Relaxed structures from a DFT study of a vacancy of O next to interstitial H in HfO2 (P21/c); at a 4-fold site of O

They can include metastable forms, forms that only their symmetry keeps from distorting, and reference structures, such as a clean host or a free molecule. Many lattices were held, and may come from another functional. Learned potentials proposed many of the starting structures, and made any amorphous part.

A supercell with the defect (1 H, 32 Hf and 63 O atoms, charge -2, net moment 1 μB), relaxed in r2SCAN:
96
Lattice="1.7293 0 -10.4475 9.3624 0 5.2101 -5.1136 -10.3633 0.0068" pbc="T T T"
O -1.334 -8.612 -9.627
Hf 0.463 -2.307 -9.418
Hf -2.584 -10.214 -9.057
O 4.325 -0.874 -8.693
O -0.763 -6.035 -8.64
O 1.058 -9.033 -7.952
O 1.067 -3.852 -7.935
O 1.556 -1.345 -7.759
O 1.543 -6.522 -7.721
O -1.771 -9.502 -7.062
O 3.38 -4.3 -7.038
Hf -0.019 -5.392 -6.752
Hf 5.047 -0.206 -6.794
Hf 5.098 -5.403 -6.747
Hf 2.202 -8.003 -6.308
Hf 2.177 -2.812 -6.328
Hf 7.321 -2.802 -6.308
O -1.205 -6.903 -6.047
O 3.869 -6.846 -6.012
O 3.9 -1.722 -6.05
O 0.606 -9.104 -5.356
O 5.594 -8.924 -5.33
O 0.614 -3.92 -5.332
O 5.705 -3.905 -5.349
O 1.094 -6.424 -5.105
O 6.223 -6.391 -5.115
O 1.113 -1.255 -5.131
O 6.211 -1.245 -5.128
O -2.165 -8.655 -4.465
O 2.895 -8.599 -4.385
O 8.032 -3.458 -4.449
O 2.92 -3.448 -4.414
Hf -0.458 -7.562 -4.15
Hf 4.658 -2.373 -4.156
Hf 4.651 -7.529 -4.122
Hf -0.462 -2.356 -4.116
Hf -3.343 -10.141 -3.702
Hf 1.762 -10.149 -3.702
Hf 1.743 -4.954 -3.69
Hf 6.881 -4.939 -3.719
O -1.636 -6.065 -3.42
O 3.464 -6.009 -3.41
O 3.493 -0.867 -3.441
O 8.534 -0.891 -3.388
O 0.208 -9.025 -2.733
O 5.251 -9.033 -2.728
O 0.177 -3.844 -2.716
O 5.298 -3.842 -2.728
O 0.676 -6.523 -2.494
O 5.785 -6.513 -2.504
O 0.722 -1.351 -2.515
O 5.789 -1.338 -2.507
O -2.482 -9.401 -1.903
O 2.488 -9.51 -1.778
O 2.469 -4.35 -1.772
O 7.616 -4.307 -1.81
Hf 9.336 -0.222 -1.558
Hf -0.888 -5.413 -1.511
Hf 4.213 -5.397 -1.522
Hf 4.243 -0.213 -1.54
Hf -3.785 -8.066 -1.052
Hf 1.326 -7.996 -1.077
Hf 6.441 -8.017 -1.132
Hf 1.316 -2.785 -1.078
Hf 6.441 -2.805 -1.089
O -2.073 -6.897 -0.792
O 3.06 -6.926 -0.807
O 3.083 -1.742 -0.84
O 8.154 -1.72 -0.795
H 1.077 -0.195 -0.518
O -0.23 -9.114 -0.106
O 4.87 -9.11 -0.114
O -0.254 -3.97 -0.101
O 4.872 -3.929 -0.118
O 0.258 -6.458 0.12
O 5.359 -6.44 0.112
O 5.384 -1.258 0.117
O 2.083 -8.642 0.826
O 7.183 -3.47 0.802
O 2.072 -3.449 0.81
Hf -1.338 -7.565 1.087
Hf 3.81 -7.563 1.1
Hf 3.798 -2.362 1.081
Hf 0.887 -4.956 1.525
Hf 6.006 -4.973 1.523
Hf 0.936 -10.158 1.569
O 2.62 -6.052 1.799
O 7.743 -0.886 1.835
O 4.477 -9.044 2.505
O 4.445 -3.849 2.491
O 4.928 -6.535 2.73
O 4.911 -1.334 2.712
O 6.755 -4.322 3.404
O 1.647 -9.499 3.456
Hf 8.581 -0.221 3.826
O 7.297 -1.729 4.388

A supercell with the defect (1 H, 32 Hf and 63 O atoms, charge -2, net moment 1 μB), relaxed in HSE06:
96
Lattice="1.7293 0 -10.4475 9.3624 0 5.2101 -5.1136 -10.3633 0.0068" pbc="T T T"
O -1.326 -8.627 -9.644
Hf 0.463 -2.297 -9.418
Hf -2.583 -10.221 -9.067
O 4.316 -0.893 -8.678
O -0.774 -6.051 -8.623
O 1.068 -9.035 -7.96
O 1.08 -3.853 -7.943
O 1.531 -6.521 -7.71
O 1.544 -1.34 -7.749
O -1.759 -9.486 -7.081
O 3.392 -4.282 -7.057
Hf -0.023 -5.393 -6.751
Hf 5.041 -0.205 -6.796
Hf 5.093 -5.405 -6.743
Hf 2.205 -8.003 -6.306
Hf 2.182 -2.813 -6.33
Hf 7.327 -2.803 -6.309
O -1.217 -6.887 -6.028
O 3.854 -6.826 -5.991
O 3.89 -1.704 -6.033
O 0.615 -9.101 -5.365
O 5.717 -3.898 -5.36
O 5.595 -8.905 -5.338
O 0.627 -3.919 -5.342
O 1.079 -6.425 -5.095
O 6.207 -6.383 -5.104
O 1.102 -1.256 -5.122
O 6.204 -1.246 -5.119
O -2.154 -8.675 -4.482
O 8.044 -3.474 -4.467
O 2.901 -8.614 -4.399
O 2.934 -3.467 -4.435
Hf 4.655 -2.372 -4.158
Hf -0.464 -7.562 -4.149
Hf 4.648 -7.53 -4.12
Hf -0.467 -2.354 -4.114
Hf -3.339 -10.143 -3.701
Hf 1.765 -10.148 -3.701
Hf 1.749 -4.954 -3.692
Hf 6.887 -4.936 -3.721
O -1.648 -6.082 -3.403
O 3.45 -6.029 -3.388
O 3.481 -0.886 -3.423
O 8.522 -0.904 -3.368
O 0.217 -9.029 -2.74
O 5.261 -9.039 -2.735
O 0.188 -3.85 -2.726
O 5.31 -3.844 -2.739
O 0.665 -6.523 -2.484
O 5.773 -6.515 -2.493
O 0.711 -1.354 -2.504
O 5.778 -1.337 -2.498
O -2.472 -9.388 -1.919
O 2.498 -9.492 -1.793
O 2.487 -4.328 -1.797
O 7.627 -4.292 -1.826
Hf 9.332 -0.221 -1.558
Hf -0.895 -5.416 -1.51
Hf 4.212 -5.401 -1.521
Hf 4.237 -0.216 -1.539
Hf -3.78 -8.074 -1.053
Hf 1.328 -7.997 -1.074
Hf 6.447 -8.023 -1.134
Hf 1.32 -2.795 -1.079
Hf 6.447 -2.806 -1.089
O -2.084 -6.884 -0.776
O 3.045 -6.904 -0.783
O 3.067 -1.724 -0.82
O 8.143 -1.703 -0.776
H 1.079 -0.144 -0.543
O -0.221 -9.114 -0.115
O 4.881 -9.107 -0.12
O -0.235 -3.969 -0.115
O 4.886 -3.928 -0.129
O 0.244 -6.46 0.13
O 5.346 -6.441 0.123
O 5.372 -1.261 0.124
O 2.092 -8.66 0.81
O 2.095 -3.483 0.787
O 7.195 -3.486 0.786
Hf -1.344 -7.565 1.089
Hf 3.805 -7.561 1.102
Hf 3.793 -2.364 1.08
Hf 0.892 -4.955 1.526
Hf 6.01 -4.973 1.523
Hf 0.942 -10.16 1.571
O 2.606 -6.074 1.824
O 7.732 -0.902 1.852
O 4.489 -9.047 2.498
O 4.458 -3.852 2.482
O 4.915 -6.535 2.74
O 4.901 -1.334 2.72
O 1.654 -9.483 3.441
O 6.765 -4.309 3.388
Hf 8.579 -0.215 3.832
O 7.296 -1.719 4.403

A supercell with the defect (1 H, 32 Hf and 63 O atoms, charge -2, net moment 1 μB), relaxed in PBEsol:
96
Lattice="1.7293 0 -10.4475 9.3624 0 5.2101 -5.1136 -10.3633 0.0068" pbc="T T T"
O -1.332 -8.614 -9.624
Hf 0.455 -2.311 -9.411
Hf -2.581 -10.2 -9.043
O 4.322 -0.87 -8.692
O -0.765 -6.034 -8.641
O 1.058 -9.031 -7.95
O 1.063 -3.852 -7.934
O 1.556 -1.347 -7.765
O 1.543 -6.522 -7.725
O -1.772 -9.506 -7.06
O 3.381 -4.303 -7.039
Hf -0.017 -5.397 -6.752
Hf 5.052 -0.212 -6.792
Hf 5.102 -5.408 -6.747
Hf 2.201 -8.008 -6.31
Hf 2.175 -2.817 -6.328
Hf 7.32 -2.806 -6.307
O -1.205 -6.905 -6.046
O 3.872 -6.851 -6.015
O 3.899 -1.724 -6.05
O 0.607 -9.105 -5.354
O 5.59 -8.942 -5.32
O 0.613 -3.921 -5.331
O 5.704 -3.909 -5.345
O 1.095 -6.423 -5.109
O 6.223 -6.397 -5.117
O 1.113 -1.254 -5.134
O 6.212 -1.243 -5.132
O -2.164 -8.649 -4.461
O 2.896 -8.595 -4.387
O 8.031 -3.452 -4.444
O 2.921 -3.445 -4.415
Hf 4.662 -2.368 -4.156
Hf -0.454 -7.555 -4.149
Hf 4.654 -7.525 -4.122
Hf -0.461 -2.352 -4.117
Hf -3.344 -10.138 -3.703
Hf 1.76 -10.143 -3.704
Hf 1.74 -4.948 -3.692
Hf 6.877 -4.937 -3.72
O -1.636 -6.06 -3.419
O 3.462 -6.006 -3.41
O 3.495 -0.864 -3.442
O 8.542 -0.883 -3.395
O 0.208 -9.024 -2.73
O 5.25 -9.032 -2.723
O 0.179 -3.841 -2.713
O 5.297 -3.842 -2.725
O 0.677 -6.523 -2.497
O 5.784 -6.512 -2.504
O 0.728 -1.349 -2.522
O 5.791 -1.34 -2.511
O -2.482 -9.41 -1.9
O 2.49 -9.513 -1.78
O 2.468 -4.348 -1.772
O 7.616 -4.311 -1.811
Hf 9.34 -0.227 -1.558
Hf -0.886 -5.416 -1.51
Hf 4.215 -5.401 -1.521
Hf 4.248 -0.218 -1.54
Hf 1.325 -8 -1.078
Hf 6.439 -8.02 -1.129
Hf 1.318 -2.786 -1.081
Hf 6.438 -2.811 -1.091
Hf -3.79 -8.08 -1.049
O -2.074 -6.902 -0.795
O 3.059 -6.927 -0.806
O 3.083 -1.743 -0.84
O 8.154 -1.723 -0.798
H 1.081 -0.221 -0.521
O -0.228 -9.113 -0.103
O 4.871 -9.11 -0.111
O -0.259 -3.96 -0.098
O 4.87 -3.93 -0.115
O 0.258 -6.451 0.116
O 5.36 -6.438 0.11
O 5.386 -1.257 0.113
O 2.084 -8.639 0.825
O 7.184 -3.468 0.801
O 2.064 -3.435 0.812
Hf -1.335 -7.559 1.085
Hf 3.812 -7.557 1.101
Hf 3.801 -2.355 1.082
Hf 6.004 -4.968 1.524
Hf 0.885 -4.949 1.524
Hf 0.932 -10.152 1.566
O 2.621 -6.046 1.796
O 7.742 -0.884 1.837
O 4.474 -9.044 2.506
O 4.446 -3.846 2.493
O 4.928 -6.538 2.729
O 4.911 -1.334 2.709
O 6.759 -4.321 3.404
O 1.649 -9.501 3.454
Hf 8.582 -0.227 3.816
O 7.296 -1.727 4.393

A supercell with the defect (1 H, 32 Hf and 63 O atoms, charge -2, net moment 1 μB), relaxed in RPBE:
96
Lattice="1.7293 0 -10.4475 9.3624 0 5.2101 -5.1136 -10.3633 0.0068" pbc="T T T"
O -1.355 -8.591 -9.595
Hf 0.471 -2.31 -9.426
Hf -2.588 -10.219 -9.06
O -0.742 -6.006 -8.673
O 4.346 -0.838 -8.726
O 1.043 -9.03 -7.941
O 1.048 -3.847 -7.927
O 1.577 -1.353 -7.776
O 1.56 -6.528 -7.734
O -1.797 -9.541 -7.03
O 3.356 -4.34 -7.003
Hf -0.013 -5.393 -6.754
Hf 5.049 -0.208 -6.794
Hf 5.104 -5.405 -6.75
Hf 2.199 -8.008 -6.308
Hf 2.173 -2.815 -6.328
Hf 7.315 -2.804 -6.304
O -1.181 -6.938 -6.083
O 3.923 -1.762 -6.085
O 3.891 -6.881 -6.046
O 0.592 -9.111 -5.347
O 5.579 -8.951 -5.317
O 0.597 -3.925 -5.32
O 5.69 -3.918 -5.336
O 1.111 -6.419 -5.116
O 6.24 -6.399 -5.126
O 1.129 -1.251 -5.145
O 6.223 -1.242 -5.139
O -2.185 -8.619 -4.439
O 2.897 -3.414 -4.379
O 8.013 -3.424 -4.414
O 2.872 -8.564 -4.35
Hf -0.452 -7.56 -4.153
Hf 4.66 -2.374 -4.156
Hf 4.65 -7.527 -4.12
Hf -0.459 -2.356 -4.119
Hf 1.758 -10.15 -3.703
Hf -3.345 -10.138 -3.705
Hf 1.734 -4.949 -3.684
Hf 6.878 -4.942 -3.718
O -1.615 -6.031 -3.453
O 3.517 -0.833 -3.478
O 3.483 -5.97 -3.442
O 8.556 -0.862 -3.422
O 0.197 -9.02 -2.724
O 5.236 -9.031 -2.722
O 0.159 -3.833 -2.701
O 5.282 -3.839 -2.715
O 0.69 -6.526 -2.505
O 5.797 -6.514 -2.514
O 0.746 -1.349 -2.528
O 5.805 -1.344 -2.517
O -2.486 -9.415 -1.889
O 7.593 -4.345 -1.777
O 2.466 -9.55 -1.743
O 2.438 -4.379 -1.728
Hf 9.341 -0.226 -1.562
Hf -0.885 -5.413 -1.511
Hf 4.21 -5.393 -1.521
Hf 4.251 -0.214 -1.542
Hf 1.324 -7.997 -1.077
Hf 6.437 -8.016 -1.134
Hf 1.306 -2.768 -1.066
Hf 6.436 -2.808 -1.088
Hf -3.791 -8.073 -1.048
O 3.099 -1.766 -0.869
O 3.084 -6.963 -0.844
O -2.057 -6.925 -0.82
O 8.177 -1.758 -0.831
H 1.096 -0.213 -0.525
O -0.243 -9.118 -0.094
O 4.855 -9.114 -0.107
O -0.274 -3.971 -0.088
O 4.852 -3.932 -0.105
O 0.273 -6.453 0.109
O 5.375 -6.436 0.099
O 5.401 -1.254 0.107
O 7.161 -3.438 0.835
O 2.061 -8.606 0.86
O 2.033 -3.393 0.854
Hf -1.335 -7.567 1.085
Hf 3.816 -7.564 1.098
Hf 3.802 -2.358 1.082
Hf 0.883 -4.956 1.526
Hf 6 -4.973 1.525
Hf 0.934 -10.157 1.57
O 2.647 -6.011 1.757
O 7.767 -0.853 1.802
O 4.46 -9.043 2.514
O 4.428 -3.843 2.503
O 4.944 -6.543 2.721
O 4.925 -1.339 2.703
O 6.733 -4.354 3.436
O 1.629 -9.535 3.489
Hf 8.591 -0.234 3.825
O 7.312 -1.757 4.356
